Relaxed point defects in CaWO4 (I41/a)

Each is one defect in a periodic cell, named by the atoms that it adds and removes. Nearby atoms may have rearranged, and its site needn't be the most stable one. Unless it was free, the lattice is the bulk crystal's, which may come from another functional.

O in place of one Ca atom (Ca9O41W10, charge -3, atomic moments summing to 0.9 μB), loosely relaxed in r2SCAN:
60
Lattice="-7.8639 -2.6213 5.671 -7.8639 -2.6213 -5.671 2.6213 -7.8639 5.671" pbc="T T T"
O -5.965 -2.84 -3.221
O -7.087 -5.338 -2.376
Ca -5.257 -6.644 -1.36
W -7.857 -4.042 -1.401
O -6.897 -8.304 -0.602
O -4.046 -4.703 -0.572
O -14.29 -4.78 -0.504
O -6.626 -3.117 -0.465
O -9.093 -4.885 -0.373
O -1.506 -0.592 0.301
O -9.343 -7.378 0.415
O -11.862 -5.727 0.405
O -6.599 -5.748 0.373
O -3.959 -2.128 0.413
O -3.703 -7.238 0.493
W -13.125 -6.636 1.343
W -7.973 -6.549 1.265
Ca -5.267 -3.948 1.345
Ca -10.524 -9.178 1.417
Ca -10.489 -3.969 1.375
W -2.677 -1.329 1.39
W -2.552 -6.463 1.578
O -3.338 -4.891 2.084
O -8.729 -10.505 2.342
O -7.287 -7.759 2.317
O -12.337 -7.865 2.403
O -1.526 -7.829 2.376
O -8.657 -5.289 2.351
O -7.028 -2.612 2.376
O -1.828 -2.594 2.353
O -1.006 -5.365 3.145
O -11.247 -5.262 3.225
O -4.423 -2.556 3.183
O -6.164 -10.754 3.322
O -11.343 -10.531 3.279
O -9.762 -7.893 3.289
O -5.967 -5.359 3.288
O -3.537 -6.934 3.404
O -5 -8.374 3.591
Ca -2.756 -9.128 4.107
W -0.125 -6.661 4.086
W -10.45 -11.793 4.214
Ca -7.801 -9.164 4.184
W -10.554 -6.58 4.211
Ca -2.72 -3.957 4.185
W -5.232 -6.62 4.316
Ca -7.874 -3.936 4.283
O -9.116 -11.028 5.133
O -1.332 -7.41 5.169
O -9.276 -5.817 5.211
O -6.617 -7.334 5.257
O -4.229 -5.648 5.494
O -6.498 -10.024 6.088
O -9.162 -8.422 6.117
O -4.03 -8.348 6.153
O -6.688 -4.722 6.16
W -5.276 -9.213 7.111
Ca -7.949 -6.569 7.059
O -6.121 -7.951 8.067
O -6.924 -10.474 8.893

O in place of one W atom (Ca10O41W9, charge +2), loosely relaxed in r2SCAN:
60
Lattice="-7.8639 -2.6213 5.671 -7.8639 -2.6213 -5.671 2.6213 -7.8639 5.671" pbc="T T T"
O -6.041 -2.705 -3.282
O -7.062 -5.231 -2.421
W -7.808 -3.895 -1.465
Ca -5.219 -6.543 -1.399
O -3.879 -4.744 -0.452
O -6.581 -3.04 -0.482
O -6.472 -8.369 -0.397
O -9.104 -4.582 -0.426
O -3.824 -7.396 0.39
O -9.056 -7.327 0.436
O -11.836 -5.858 0.404
O -6.575 -5.696 0.417
O -3.985 -2.056 0.438
Ca -5.165 -9.225 1.379
W -13.102 -6.612 1.432
W -2.574 -6.583 1.395
W -7.789 -6.539 1.425
Ca -5.183 -3.951 1.371
W -2.677 -1.27 1.359
Ca -10.403 -9.105 1.497
Ca -10.502 -4.034 1.466
O -7.249 -2.555 2.177
O -1.83 -2.5 2.345
O -8.695 -10.523 2.392
O -12.297 -7.893 2.396
O -1.699 -7.8 2.39
O -8.606 -5.289 2.391
O -3.297 -5.277 2.388
O -6.878 -7.713 2.483
O -4.377 -7.869 3.108
O -11.34 -10.531 3.237
O -11.329 -5.347 3.239
O -4.502 -2.546 3.213
O -6.037 -10.472 3.289
O -9.606 -7.789 3.281
O -5.932 -5.254 3.297
O -0.643 -5.351 3.381
W -5.381 -6.772 4.105
W -10.503 -11.764 4.235
Ca -7.92 -9.221 4.227
Ca -2.613 -9.116 4.192
W -10.484 -6.554 4.247
Ca -2.603 -3.842 4.235
Ca -7.767 -4.052 4.282
W 0.236 -6.804 4.405
O -6.715 -7.409 5.095
O -11.77 -12.643 5.154
O -9.187 -11.028 5.23
O -1.267 -7.336 5.236
O -4.016 -5.881 5.171
O -9.307 -5.642 5.254
O -4.109 -7.303 5.647
O 1.144 -8.202 6.007
O -9.193 -8.366 6.087
O -6.508 -4.787 6.125
O -6.421 -9.835 6.696
Ca -7.929 -6.484 6.974
O -5.231 -9.522 7.112
O -7.247 -8.229 8.39
O -6.993 -10.779 9.116

O in place of one W atom (Ca10O41W9, charge +4, atomic moments summing to 1.7 μB), loosely relaxed in r2SCAN:
60
Lattice="-7.8639 -2.6213 5.671 -7.8639 -2.6213 -5.671 2.6213 -7.8639 5.671" pbc="T T T"
O -6.052 -2.734 -3.263
O -7.034 -5.222 -2.464
W -7.794 -3.916 -1.463
Ca -5.168 -6.525 -1.363
O -9.094 -4.658 -0.471
O -3.808 -4.774 -0.429
O -6.576 -3.069 -0.444
O -6.481 -8.342 -0.332
O -3.8 -7.409 0.433
O -11.836 -5.883 0.431
O -6.601 -5.693 0.39
O -9.034 -7.353 0.47
O -3.996 -2.101 0.455
W -2.692 -1.286 1.339
Ca -5.12 -9.236 1.41
W -2.554 -6.579 1.43
W -7.786 -6.516 1.426
Ca -10.516 -4.054 1.443
Ca -5.151 -3.977 1.351
W -13.083 -6.638 1.465
Ca -10.328 -9.104 1.599
O -1.845 -2.504 2.319
O -8.672 -10.568 2.418
O -12.247 -7.936 2.384
O -8.615 -5.257 2.353
O -1.669 -7.762 2.45
O -6.803 -7.684 2.526
O -3.3 -5.303 2.45
O 0.474 -5.457 2.904
O -4.341 -7.944 3.208
O -11.313 -5.39 3.225
O -6.02 -5.27 3.203
O -4.588 -2.568 3.229
O -11.343 -10.521 3.254
O -6.029 -10.494 3.3
O -9.504 -7.769 3.308
O -0.691 -5.338 3.552
W -5.543 -6.844 3.939
Ca -2.558 -9.231 4.159
Ca -2.656 -3.744 4.218
W -10.535 -11.764 4.26
Ca -7.916 -9.285 4.293
W -10.439 -6.561 4.254
Ca -7.747 -4.029 4.27
W 0.289 -6.9 4.559
O -4 -5.886 4.998
O -11.822 -12.635 5.15
O -6.705 -7.439 5.138
O -9.3 -5.582 5.246
O -9.197 -11.058 5.252
O -1.262 -7.43 5.314
O -4.125 -7.057 5.635
O 1.148 -8.175 5.968
O -6.416 -4.819 6.069
O -9.153 -8.347 6.156
O -6.463 -9.984 6.371
O -5.445 -9.418 6.935
Ca -7.929 -6.399 6.929
O -4.739 -10.182 7.654
O -6.928 -10.677 9.047

O in place of one W atom (Ca10O41W9, charge -2), loosely relaxed in r2SCAN:
60
Lattice="-7.8639 -2.6213 5.671 -7.8639 -2.6213 -5.671 2.6213 -7.8639 5.671" pbc="T T T"
O -6.096 -2.782 -3.205
O -7.054 -5.324 -2.313
W -7.813 -3.931 -1.451
Ca -5.23 -6.558 -1.417
O -6.533 -8.426 -0.525
O -3.936 -4.723 -0.483
O -9.085 -4.604 -0.389
O -6.584 -3.139 -0.431
O -14.204 -4.824 -0.203
O -9.076 -7.304 0.387
O -3.887 -2.129 0.43
O -4.012 -7.327 0.472
O -6.557 -5.774 0.498
O -11.736 -5.745 0.518
O -1.467 -0.542 0.48
W -13.126 -6.536 1.336
Ca -10.602 -9.168 1.364
Ca -5.265 -9.219 1.408
W -2.681 -6.596 1.403
Ca -10.538 -3.916 1.398
W -7.845 -6.563 1.458
W -2.694 -1.356 1.526
Ca -5.244 -3.914 1.551
O -8.715 -10.412 2.293
O -7.112 -7.938 2.328
O -3.336 -5.228 2.35
O -1.83 -7.864 2.362
O -12.368 -7.797 2.36
O -8.658 -5.276 2.424
O -1.631 -2.551 2.398
O -6.51 -2.597 2.93
O -4.408 -7.791 3.147
O -4.038 -2.414 3.129
O -9.734 -7.773 3.195
O -0.721 -5.339 3.219
O -6.06 -10.491 3.319
O -11.343 -10.45 3.345
O -5.98 -5.472 3.35
O -11.321 -5.222 3.29
W -10.65 -11.96 4.046
Ca -8.008 -9.233 4.194
W 0.01 -6.62 4.236
W -10.529 -6.529 4.222
Ca -2.565 -3.88 4.235
Ca -2.709 -9.147 4.295
Ca -7.777 -3.949 4.265
W -5.175 -6.738 4.406
O -9.308 -11.111 5.075
O -6.711 -7.415 5.099
O -1.34 -7.327 5.181
O -9.246 -5.779 5.212
O -4.006 -5.535 5.198
O -4.189 -7.925 5.76
O -9.298 -8.444 6.04
O -6.564 -4.809 6.131
O -6.451 -9.698 6.347
O -5.545 -9.023 7.043
Ca -7.917 -6.601 6.999
O -6.102 -8.034 7.765
O -7.069 -10.539 8.969

O in place of one W atom (Ca10O41W9, charge -4), loosely relaxed in r2SCAN:
60
Lattice="-7.8639 -2.6213 5.671 -7.8639 -2.6213 -5.671 2.6213 -7.8639 5.671" pbc="T T T"
O -5.994 -2.793 -3.265
O -6.99 -5.286 -2.3
Ca -5.226 -6.555 -1.435
W -7.789 -3.924 -1.431
O -6.492 -8.427 -0.548
O -4.001 -4.721 -0.476
O -9.051 -4.654 -0.405
O -6.565 -3.108 -0.426
O -14.189 -4.821 -0.235
O -3.998 -7.334 0.441
O -3.827 -2.097 0.391
O -9.082 -7.243 0.541
O -6.553 -5.791 0.476
O -11.687 -5.654 0.535
O -1.379 -0.563 0.574
W -13.081 -6.564 1.246
Ca -10.517 -9.109 1.279
Ca -5.228 -9.24 1.403
W -7.766 -6.566 1.543
W -2.731 -6.585 1.452
Ca -10.435 -3.93 1.455
W -2.669 -1.343 1.547
Ca -5.251 -3.938 1.557
O -8.696 -10.379 2.273
O -7.082 -8.014 2.343
O -12.343 -7.821 2.298
O -1.738 -7.806 2.343
O -3.392 -5.203 2.38
O -1.609 -2.536 2.443
O -8.611 -5.29 2.493
O -6.472 -2.687 2.937
O -4.321 -7.75 3.047
O -4.022 -2.378 3.061
O -5.995 -5.583 3.231
O -11.427 -10.477 3.261
O -6.004 -10.49 3.307
O -9.736 -7.798 3.275
O -11.265 -5.259 3.329
O -0.862 -5.149 3.337
W -10.677 -11.954 3.986
W 0.137 -6.531 4.037
Ca -7.96 -9.251 4.282
Ca -2.614 -9.06 4.251
W -10.522 -6.55 4.298
Ca -7.77 -3.972 4.279
Ca -2.562 -3.817 4.266
W -5.088 -6.75 4.42
O -9.352 -11.095 4.965
O -6.605 -7.4 5.116
O -1.183 -7.216 5.067
O -4.231 -5.271 5.221
O -9.229 -5.803 5.281
O -3.924 -7.75 5.566
O -9.414 -8.4 6.049
O -6.93 -9.92 6.243
O -6.659 -4.765 6.174
O -5.94 -9.275 7.071
Ca -7.894 -6.61 7.062
O -6.651 -8.355 7.983
O -7.036 -10.697 9.074

O in place of one W atom (Ca10O41W9, charge -6), loosely relaxed in r2SCAN:
60
Lattice="-7.8639 -2.6213 5.671 -7.8639 -2.6213 -5.671 2.6213 -7.8639 5.671" pbc="T T T"
O -5.974 -2.615 -3.415
O -7.243 -5.062 -2.165
Ca -5.41 -6.472 -1.386
W -8.044 -3.707 -1.185
O -6.52 -3.004 -0.556
O -3.951 -4.653 -0.425
O -6.702 -8.301 -0.307
O -8.94 -5.111 -0.239
O -3.731 -2.077 0.353
O -1.319 -0.559 0.446
O -9.284 -7.466 0.499
O -3.929 -7.242 0.535
O -11.726 -5.623 0.519
O -6.474 -5.731 0.599
W -7.926 -6.567 1.301
W -13.09 -6.545 1.279
Ca -10.399 -3.935 1.349
Ca -5.226 -9.164 1.365
Ca -10.647 -9.142 1.404
W -2.631 -6.518 1.517
Ca -5.214 -3.857 1.468
W -2.572 -1.303 1.475
O -1.828 -7.968 2.244
O -8.779 -10.461 2.259
O -7.216 -7.85 2.326
O -1.782 -2.668 2.339
O -8.647 -5.382 2.446
O -3.54 -5.224 2.398
O -12.411 -7.698 2.476
O -6.749 -2.719 2.725
O -6.164 -10.64 3.061
O -4.513 -7.796 3.143
O -1.161 -5.474 3.062
O -4.167 -2.541 3.196
O -9.79 -7.84 3.3
O -11.224 -5.219 3.315
O -11.46 -10.237 3.4
O -5.995 -5.45 3.563
W -10.701 -11.837 3.864
W 0.243 -6.416 3.938
Ca -7.953 -9.284 4.209
Ca -2.581 -9.03 4.236
W -10.499 -6.531 4.285
Ca -7.79 -4.038 4.28
Ca -2.662 -3.96 4.292
W -5.164 -6.787 4.535
O -9.437 -11.057 4.907
O -1.072 -7.266 4.92
O -11.726 -12.586 5.206
O -9.149 -5.819 5.227
O -6.638 -7.509 5.264
O -4.271 -5.328 5.464
O -6.594 -10.511 5.585
O -3.9 -7.752 5.584
O -9.317 -8.407 6.042
O -6.715 -4.705 6.252
Ca -7.865 -6.593 7.212
O -3.5 -9.578 7.545
O -6.552 -7.869 8.511
O -6.922 -10.55 8.912

O in place of one W atom (Ca10O41W9, charge +3, atomic moments summing to 0.9 μB), loosely relaxed in r2SCAN:
60
Lattice="-7.8639 -2.6213 5.671 -7.8639 -2.6213 -5.671 2.6213 -7.8639 5.671" pbc="T T T"
O -6.043 -2.731 -3.292
O -7.041 -5.204 -2.444
W -7.78 -3.86 -1.486
Ca -5.229 -6.568 -1.406
O -6.558 -3.009 -0.497
O -3.86 -4.759 -0.448
O -9.082 -4.535 -0.44
O -6.517 -8.349 -0.337
O -3.848 -7.373 0.431
O -11.81 -5.898 0.409
O -6.603 -5.657 0.389
O -3.963 -2.057 0.439
O -9.049 -7.303 0.454
Ca -5.133 -9.227 1.375
W -13.074 -6.636 1.436
W -2.589 -6.574 1.425
W -7.786 -6.501 1.415
Ca -5.177 -3.923 1.352
W -2.665 -1.267 1.37
Ca -10.503 -4.023 1.463
Ca -10.33 -9.103 1.572
O -7.291 -2.589 2.159
O -1.802 -2.495 2.34
O -8.685 -10.542 2.428
O -12.262 -7.942 2.363
O -1.72 -7.823 2.379
O -8.623 -5.271 2.368
O -6.808 -7.67 2.511
O -3.328 -5.305 2.464
O -11.344 -10.555 3.228
O -4.358 -7.932 3.197
O -11.305 -5.406 3.218
O -6.027 -5.256 3.21
O -4.494 -2.572 3.223
O -6.031 -10.449 3.273
O -9.531 -7.795 3.307
O -0.661 -5.374 3.362
W -5.551 -6.829 3.939
Ca -2.519 -9.207 4.14
W -10.501 -11.785 4.228
Ca -2.546 -3.777 4.214
Ca -7.927 -9.285 4.29
W -10.451 -6.579 4.263
Ca -7.798 -4.019 4.292
W 0.203 -6.791 4.442
O -11.773 -12.655 5.145
O -6.733 -7.437 5.106
O -4.028 -5.903 5.058
O -9.208 -11.05 5.247
O -1.324 -7.31 5.253
O -9.292 -5.63 5.256
O -4.162 -7.108 5.646
O 1.127 -8.176 6.013
O -9.21 -8.35 6.114
O -6.419 -4.838 6.069
O -6.474 -9.783 6.747
Ca -7.923 -6.469 6.989
O -5.241 -9.549 7.076
O -7.235 -8.209 8.43
O -7.047 -10.766 9.147

O in place of one W atom (Ca10O41W9, charge +1, atomic moments summing to 0.9 μB), loosely relaxed in r2SCAN:
60
Lattice="-7.8639 -2.6213 5.671 -7.8639 -2.6213 -5.671 2.6213 -7.8639 5.671" pbc="T T T"
O -6 -2.645 -3.324
O -7.05 -5.137 -2.44
Ca -5.272 -6.554 -1.413
W -7.815 -3.9 -1.39
O -9.107 -4.743 -0.45
O -6.495 -3.069 -0.514
O -3.879 -4.745 -0.437
O -6.544 -8.389 -0.275
O -3.853 -7.383 0.397
O -11.829 -5.856 0.397
O -6.593 -5.697 0.414
O -3.963 -2.028 0.428
O -9.085 -7.358 0.485
Ca -5.177 -9.244 1.41
W -13.093 -6.594 1.431
W -7.802 -6.551 1.43
W -2.59 -6.574 1.39
Ca -10.456 -3.999 1.445
Ca -5.229 -3.909 1.368
W -2.657 -1.288 1.4
Ca -10.393 -9.125 1.521
O -7.241 -2.642 2.122
O -8.669 -10.507 2.411
O -12.285 -7.873 2.405
O -1.728 -7.804 2.373
O -8.624 -5.315 2.41
O -3.319 -5.292 2.407
O -1.853 -2.568 2.357
O -6.903 -7.713 2.502
O -4.407 -7.887 3.147
O -11.358 -10.523 3.24
O -11.311 -5.341 3.233
O -4.501 -2.539 3.22
O -6.036 -10.512 3.31
O -9.607 -7.823 3.309
O -5.945 -5.252 3.313
O -0.663 -5.26 3.31
W -5.387 -6.76 4.134
W -10.519 -11.761 4.229
Ca -2.59 -9.117 4.193
W -10.485 -6.567 4.243
Ca -7.79 -3.996 4.243
Ca -2.597 -3.868 4.239
Ca -7.873 -9.247 4.294
W 0.197 -6.679 4.341
O -6.721 -7.396 5.118
O -11.781 -12.63 5.156
O -9.212 -11.023 5.232
O -1.274 -7.269 5.18
O -4.011 -5.863 5.192
O -9.289 -5.665 5.229
O -4.115 -7.282 5.683
O -9.199 -8.357 6.097
O 1.199 -8.302 6.07
O -6.506 -4.761 6.118
O -6.308 -10.152 6.321
Ca -7.931 -6.454 6.97
O -5.309 -9.602 7.068
O -7.094 -7.982 8.516
O -7.012 -10.665 9.104

O in place of one W atom (Ca10O41W9, charge -1, atomic moments summing to 2.5 μB), loosely relaxed in r2SCAN:
60
Lattice="-7.8639 -2.6213 5.671 -7.8639 -2.6213 -5.671 2.6213 -7.8639 5.671" pbc="T T T"
O -6.081 -2.738 -3.218
O -7.066 -5.253 -2.365
Ca -5.247 -6.56 -1.434
W -7.82 -3.908 -1.424
O -6.554 -8.392 -0.543
O -3.928 -4.736 -0.485
O -9.091 -4.645 -0.401
O -6.592 -3.084 -0.423
O -9.137 -7.295 0.423
O -3.943 -7.331 0.448
O -6.569 -5.77 0.446
O -3.887 -2.124 0.4
O -11.815 -5.756 0.494
O -1.342 -0.529 0.47
Ca -5.269 -9.194 1.402
Ca -10.477 -9.141 1.431
W -13.112 -6.574 1.416
W -7.855 -6.553 1.423
W -2.647 -6.572 1.412
Ca -5.224 -3.977 1.412
Ca -10.505 -3.945 1.426
W -2.636 -1.327 1.416
O -8.686 -10.51 2.349
O -7.112 -7.91 2.314
O -3.383 -5.244 2.349
O -12.312 -7.835 2.404
O -1.799 -7.843 2.377
O -8.623 -5.273 2.425
O -1.778 -2.564 2.398
O -6.449 -2.539 2.78
O -4.455 -7.818 3.141
O -9.675 -7.777 3.249
O -0.823 -5.324 3.234
O -4.302 -2.585 3.234
O -6.059 -10.495 3.322
O -11.33 -10.42 3.328
O -5.961 -5.394 3.342
O -11.305 -5.275 3.263
W -10.61 -11.847 4.139
Ca -7.936 -9.214 4.231
W 0.04 -6.603 4.172
W -10.504 -6.537 4.247
Ca -2.601 -3.924 4.243
Ca -2.65 -9.126 4.259
W -5.199 -6.705 4.346
Ca -7.761 -3.961 4.261
O -9.262 -11.077 5.106
O -6.665 -7.396 5.108
O -1.201 -7.34 5.225
O -9.247 -5.733 5.24
O -3.953 -5.64 5.229
O -11.701 -12.597 5.362
O -4.027 -7.777 5.729
O -9.291 -8.399 6.04
O -6.525 -4.787 6.137
O -6.65 -9.823 6.362
Ca -7.917 -6.592 7.032
O -5.74 -9.135 7.083
O -6.28 -8.162 7.863
O -7.036 -10.59 8.993

O in place of one W atom (Ca10O41W9, charge -3, atomic moments summing to 0.9 μB), loosely relaxed in r2SCAN:
60
Lattice="-7.8639 -2.6213 5.671 -7.8639 -2.6213 -5.671 2.6213 -7.8639 5.671" pbc="T T T"
O -6.033 -2.813 -3.254
O -7.04 -5.325 -2.297
Ca -5.223 -6.558 -1.432
W -7.802 -3.928 -1.446
O -6.517 -8.426 -0.553
O -3.968 -4.721 -0.474
O -9.081 -4.594 -0.394
O -6.572 -3.129 -0.433
O -14.184 -4.825 -0.235
O -3.978 -7.337 0.44
O -3.857 -2.114 0.401
O -9.078 -7.253 0.467
O -6.557 -5.785 0.48
O -11.698 -5.685 0.539
O -1.411 -0.563 0.525
Ca -10.572 -9.126 1.312
W -13.1 -6.573 1.255
Ca -5.237 -9.235 1.4
W -2.705 -6.597 1.445
Ca -10.508 -3.928 1.424
W -7.798 -6.559 1.514
W -2.68 -1.352 1.528
Ca -5.256 -3.941 1.555
O -8.7 -10.399 2.279
O -7.111 -8 2.321
O -12.369 -7.818 2.324
O -1.771 -7.837 2.376
O -3.37 -5.213 2.364
O -1.625 -2.541 2.427
O -8.655 -5.278 2.453
O -6.507 -2.619 2.914
O -4.359 -7.751 3.06
O -4.038 -2.402 3.085
O -9.74 -7.788 3.242
O -11.371 -10.454 3.288
O -6.024 -10.475 3.322
O -6.018 -5.565 3.272
O -0.817 -5.265 3.256
O -11.296 -5.235 3.311
W -10.66 -11.956 4
W 0.059 -6.581 4.136
Ca -7.995 -9.238 4.22
Ca -2.681 -9.119 4.26
W -10.53 -6.535 4.26
Ca -7.766 -3.98 4.258
Ca -2.572 -3.844 4.263
W -5.118 -6.765 4.43
O -9.316 -11.101 5.009
O -6.651 -7.433 5.112
O -1.221 -7.265 5.171
O -9.242 -5.792 5.248
O -4.212 -5.317 5.23
O -3.998 -7.797 5.597
O -9.336 -8.442 6.068
O -6.662 -4.78 6.166
O -6.599 -9.818 6.382
Ca -7.909 -6.595 7.03
O -5.727 -9.118 7.118
O -6.358 -8.209 7.948
O -7.062 -10.619 9.001

O in place of one W atom (Ca10O41W9, charge -5, atomic moments summing to 0.9 μB), loosely relaxed in r2SCAN:
60
Lattice="-7.8639 -2.6213 5.671 -7.8639 -2.6213 -5.671 2.6213 -7.8639 5.671" pbc="T T T"
O -5.953 -2.592 -3.458
O -7.247 -5.06 -2.187
Ca -5.405 -6.478 -1.427
W -8.004 -3.681 -1.173
O -6.447 -3.008 -0.576
O -3.928 -4.677 -0.473
O -6.688 -8.281 -0.302
O -8.928 -5.08 -0.24
O -3.834 -2.031 0.388
O -1.268 -0.541 0.44
O -9.26 -7.429 0.474
O -3.849 -7.282 0.457
O -11.772 -5.583 0.453
O -6.445 -5.737 0.577
Ca -10.533 -9.158 1.303
W -13.053 -6.555 1.303
W -7.897 -6.566 1.289
Ca -5.233 -9.125 1.39
Ca -10.347 -3.919 1.364
Ca -5.201 -3.902 1.353
W -2.58 -1.254 1.411
W -2.614 -6.511 1.514
O -8.721 -10.471 2.325
O -1.788 -7.93 2.273
O -7.172 -7.85 2.308
O -3.518 -5.173 2.33
O -7.213 -3.195 2.265
O -1.903 -2.599 2.377
O -12.339 -7.69 2.495
O -8.648 -5.444 2.475
O -6.082 -10.589 3.081
O -4.444 -7.714 3.123
O -1.178 -5.445 3.13
O -4.44 -2.516 3.196
O -11.337 -10.268 3.276
O -9.732 -7.882 3.303
O -11.22 -5.232 3.283
O -5.936 -5.408 3.582
W 0.229 -6.401 3.974
W -10.61 -11.707 4.07
Ca -7.846 -9.214 4.23
Ca -2.572 -9.017 4.215
W -10.485 -6.558 4.231
Ca -7.819 -4.118 4.32
Ca -2.673 -3.931 4.287
W -5.125 -6.765 4.551
O -1.064 -7.251 5.027
O -11.835 -12.553 5.085
O -9.319 -10.993 5.072
O -6.634 -7.449 5.256
O -9.223 -5.811 5.272
O -4.197 -5.348 5.479
O -6.526 -10.48 5.598
O -3.93 -7.807 5.619
O -9.268 -8.401 6.085
O -6.665 -4.71 6.265
Ca -7.891 -6.57 7.257
O -4.023 -9.844 7.877
O -6.558 -7.895 8.511
O -6.959 -10.553 8.972

Ca in place of one O atom (Ca11O39W10, charge +2), loosely relaxed in r2SCAN:
60
Lattice="-7.8639 -2.6213 5.671 -7.8639 -2.6213 -5.671 2.6213 -7.8639 5.671" pbc="T T T"
O -6.119 -2.749 -3.158
O -7.097 -5.243 -2.395
W -7.827 -3.87 -1.522
Ca -5.313 -6.516 -1.337
O -3.8 -4.797 -0.525
O -6.651 -8.343 -0.385
O -6.555 -3.211 -0.419
O -9.047 -4.511 -0.35
O -9.197 -7.371 0.385
O -3.861 -7.345 0.423
O -3.807 -2.103 0.429
O -11.925 -5.771 0.467
O -6.724 -5.736 0.583
O -1.303 -0.495 0.563
Ca -10.417 -9.134 1.322
Ca -4.855 -3.96 1.3
Ca -5.202 -9.156 1.415
Ca -10.783 -3.998 1.385
W -7.929 -6.735 1.462
W -13.117 -6.606 1.514
W -2.615 -6.603 1.471
Ca -7.78 -3.696 1.54
W -2.626 -1.27 1.483
O -8.777 -10.542 2.443
O -7.028 -7.952 2.393
O -12.256 -7.874 2.44
O -1.834 -7.933 2.396
O -3.424 -5.283 2.414
O -8.766 -5.459 2.468
O -1.844 -2.533 2.497
O -11.536 -10.62 3.068
O -9.585 -7.867 3.188
O -4.418 -7.693 3.167
O -0.898 -5.424 3.224
O -11.339 -5.326 3.236
O -6.128 -5.064 3.18
O -4.536 -2.628 3.198
O -6.075 -10.445 3.262
W -10.578 -11.803 4.108
W -10.44 -6.593 4.141
W 0.136 -6.588 4.136
W -5.268 -6.407 4.097
Ca -7.817 -9.179 4.294
Ca -2.602 -9.142 4.288
Ca -2.637 -3.948 4.254
Ca -7.923 -4.064 4.582
O -11.805 -12.615 5.109
O -9.318 -11.036 5.115
O -6.521 -7.21 5.071
O -1.084 -7.394 5.155
O -9.247 -5.841 5.24
O -4.048 -5.667 5.167
O -3.772 -8.236 6.087
O -9.194 -8.49 6.151
O -6.538 -4.774 6.236
O -6.226 -9.751 6.304
Ca -7.906 -6.625 7.141
W -5.097 -8.679 7.214
O -6.248 -7.807 8.341
O -6.866 -10.576 8.925

Ca in place of one O atom (Ca11O39W10, charge +4), loosely relaxed in r2SCAN:
60
Lattice="-7.8639 -2.6213 5.671 -7.8639 -2.6213 -5.671 2.6213 -7.8639 5.671" pbc="T T T"
O -6.149 -2.796 -3.11
O -7.232 -5.183 -2.309
W -7.805 -3.763 -1.409
Ca -5.383 -6.488 -1.342
O -3.761 -4.894 -0.611
O -14.484 -4.844 -0.508
O -6.562 -8.333 -0.391
O -6.507 -3.122 -0.306
O -9.01 -4.401 -0.237
O -3.833 -7.41 0.339
O -3.848 -2.19 0.333
O -9.069 -7.297 0.402
O -11.944 -5.815 0.457
O -1.326 -0.508 0.629
O -6.644 -5.667 0.653
Ca -4.755 -4.102 1.221
Ca -10.353 -9.043 1.256
Ca -10.746 -4.039 1.334
Ca -5.209 -9.178 1.444
W -2.562 -6.679 1.382
W -2.771 -1.24 1.4
W -13.127 -6.624 1.532
W -7.866 -6.639 1.544
Ca -0.327 -3.865 1.579
Ca -7.582 -3.556 1.731
O -8.969 -10.574 2.403
O -1.776 -7.958 2.365
O -12.237 -7.914 2.403
O -3.281 -5.333 2.355
O -6.959 -7.841 2.513
O -8.693 -5.324 2.505
O -2.082 -2.488 2.483
O -9.533 -7.796 3.096
O -4.332 -7.696 3.131
O -4.855 -2.736 3.109
O -11.333 -5.345 3.189
O -0.773 -5.459 3.316
O -6.079 -5.206 3.255
O -6.083 -10.352 3.385
W -10.742 -11.881 4.067
W -10.439 -6.599 4.101
W -5.152 -6.472 4.117
Ca -7.995 -9.279 4.163
Ca -2.554 -9.181 4.246
W 0.157 -6.643 4.271
Ca -2.581 -3.903 4.284
Ca -7.952 -4.111 4.678
O -9.399 -11.117 4.991
O -3.907 -5.655 5.052
O -9.262 -5.878 5.24
O -1.05 -7.488 5.307
O -6.264 -7.394 5.342
O -3.757 -8.128 5.996
O -9.11 -8.552 6.11
O -6.504 -4.867 6.254
O -6.161 -9.787 6.537
W -5.343 -8.261 6.831
O -6.254 -7.364 8.053
O -4.036 -8.423 8.535
O -6.743 -10.501 9.018

Ca in place of one O atom (Ca11O39W10, charge -2, atomic moments summing to 1.8 μB), loosely relaxed in r2SCAN:
60
Lattice="-7.8639 -2.6213 5.671 -7.8639 -2.6213 -5.671 2.6213 -7.8639 5.671" pbc="T T T"
O -6.215 -2.761 -3.249
O -6.959 -5.36 -2.462
W -7.858 -3.925 -1.741
Ca -5.253 -6.422 -1.317
O -3.697 -4.681 -0.64
O -6.508 -3.238 -0.617
O -9.184 -4.541 -0.531
O -6.929 -8.305 -0.024
O -9.375 -7.282 0.411
O -12.036 -5.758 0.355
O -3.708 -2.104 0.384
O -3.943 -7.247 0.509
O -1.296 -0.514 0.548
O -6.631 -5.725 0.565
Ca -10.803 -3.954 1.194
Ca -4.914 -3.915 1.247
Ca -7.836 -3.84 1.191
Ca -10.497 -9.162 1.314
W -7.912 -6.82 1.397
W -13.184 -6.609 1.439
Ca -5.264 -9.1 1.489
W -2.606 -6.569 1.475
W -2.586 -1.282 1.506
O -8.697 -10.424 2.296
O -1.858 -7.97 2.319
O -12.251 -7.83 2.345
O -3.41 -5.215 2.37
O -8.801 -5.465 2.475
O -1.645 -2.488 2.502
O -6.824 -7.66 2.651
O -9.536 -7.874 3.128
O -11.368 -5.279 3.117
O -4.335 -2.532 3.062
O -0.949 -5.441 3.198
O -11.438 -10.284 3.277
O -6.135 -10.33 3.279
O -4.318 -7.764 3.258
O -6.063 -5.063 3.276
W -10.718 -11.897 3.99
W -10.333 -6.495 3.991
W -5.361 -6.533 4.102
W 0.106 -6.524 4.227
Ca -2.651 -3.897 4.229
Ca -7.872 -9.204 4.284
Ca -2.627 -9.184 4.295
Ca -7.915 -4.023 4.428
O -9.404 -10.958 4.96
O -11.926 -12.592 5.132
O -1.258 -7.317 5.098
O -6.5 -7.319 5.227
O -9.174 -5.819 5.17
O -4.106 -5.796 5.154
O -9.182 -8.464 6.146
O -6.585 -4.806 6.166
O -3.65 -8.55 6.344
O -6.223 -9.755 6.655
Ca -7.722 -6.792 7.195
W -4.818 -8.913 7.663
O -6.222 -8.103 8.763
O -7.027 -10.617 9.164
